Relaxed structures from a DFT study of the aqueous cleavage of the Si-Si bond of Si(SiH3)(OH)F-SiH3 (a cluster model of silicon) by OH⁻; 3 further explicit waters

They can include metastable forms and fragments. Learned potentials proposed many of the starting structures.

The reactants' complex (1 F, 14 H, 5 O and 3 Si atoms, charge -1, singlet), relaxed in B3LYP-D4 in a continuum of water:
23
pbc="F F F"
O 0.314 0.113 -0.062
Si -0.504 1.286 0.645
F 0.456 2.627 0.814
Si -1.132 0.733 2.857
Si -2.323 2.027 -0.674
O 1.042 -2.153 1.086
O -0.217 -0.911 -2.44
O 1.504 -2.995 -1.582
O 2.859 0.329 -0.921
H 0.764 -1.265 0.712
H 0.06 0.396 3.686
H -1.854 1.85 3.528
H -2.036 -0.45 2.855
H -3.04 3.171 -0.046
H -3.306 0.923 -0.856
H -1.867 2.459 -2.025
H 1.85 -1.97 1.587
H 0.181 -0.321 -3.096
H -0.047 -0.466 -1.558
H 0.929 -2.315 -1.997
H 1.421 -2.799 -0.623
H 3.023 -0.549 -1.295
H 1.922 0.281 -0.594

The products' complex (1 F, 14 H, 5 O and 3 Si atoms, charge -1, singlet), relaxed in B3LYP-D4 in a continuum of water:
23
pbc="F F F"
O 1.32 -0.088 -0.395
Si 0.405 -0.079 -1.686
F 1.34 0.062 -3.044
Si -0.796 -2.064 -2.045
Si -1.454 -0.341 2.049
O -0.455 3.163 0.037
O 1.979 -2.376 0.765
O 1.733 1.989 1.115
O -0.646 1.185 -1.813
H -1.94 0.204 0.761
H -1.668 -1.978 -3.251
H 0.119 -3.223 -2.243
H -1.672 -2.38 -0.885
H -0.848 -1.676 1.836
H -0.45 0.576 2.639
H -2.598 -0.473 2.987
H 0.362 2.835 0.5
H 1.205 -2.625 1.291
H 1.716 -1.513 0.328
H 1.593 1.161 0.547
H 1.542 1.708 2.022
H -0.588 1.924 -1.151
H -0.198 4.008 -0.363

An intermediate (1 F, 14 H, 5 O and 3 Si atoms, charge -1, singlet), relaxed in B3LYP-D4 in a continuum of water:
23
pbc="F F F"
O 1.284 0.73 -1.589
Si 0.017 0.924 -0.464
F -0.771 2.1 -1.592
Si -1.966 -0.334 -0.686
Si 0.183 2.709 1.072
O -0.666 -0.742 2.935
O 1.429 -1.885 -2.62
O 0.754 -0.306 0.627
O 0.9 -2.928 -0.049
H 1.193 1.332 -2.343
H -3.131 0.426 -0.143
H -2.273 -0.581 -2.127
H -1.985 -1.666 -0.014
H 0.699 3.959 0.439
H -1.16 3.052 1.628
H 1.058 2.434 2.252
H -0.555 0.06 3.467
H 1.412 -0.951 -2.315
H 1.238 -2.387 -1.797
H 1.656 -0.095 0.916
H -0.141 -0.571 2.115
H 0.813 -1.98 0.236
H 0.012 -3.3 0.053

An intermediate (1 F, 14 H, 5 O and 3 Si atoms, charge -1, singlet), relaxed in B3LYP-D4 in a continuum of water:
23
pbc="F F F"
O 1.486 1.317 -1.614
Si 1.944 0.17 -0.548
F 3.448 -0.202 -1.049
Si 2.041 0.955 1.656
Si -0.726 -1.832 1.902
O -0.818 2.504 -1.026
O -1.072 -1.217 -2.441
O 1.065 -1.2 -0.685
O -2.424 0.351 -0.623
H -1.21 3.014 -1.752
H 2.58 -0.08 2.574
H 0.682 1.349 2.107
H 2.924 2.151 1.716
H -1.459 -3.142 2.164
H -1.961 -0.926 1.887
H -0.3 -1.539 3.333
H -1.452 1.757 -0.86
H -0.257 -1.282 -1.891
H -1.386 -2.129 -2.534
H 0.619 1.788 -1.445
H 0.532 -1.487 0.166
H -2.02 -0.266 -1.281
H -2.233 -0.056 0.242
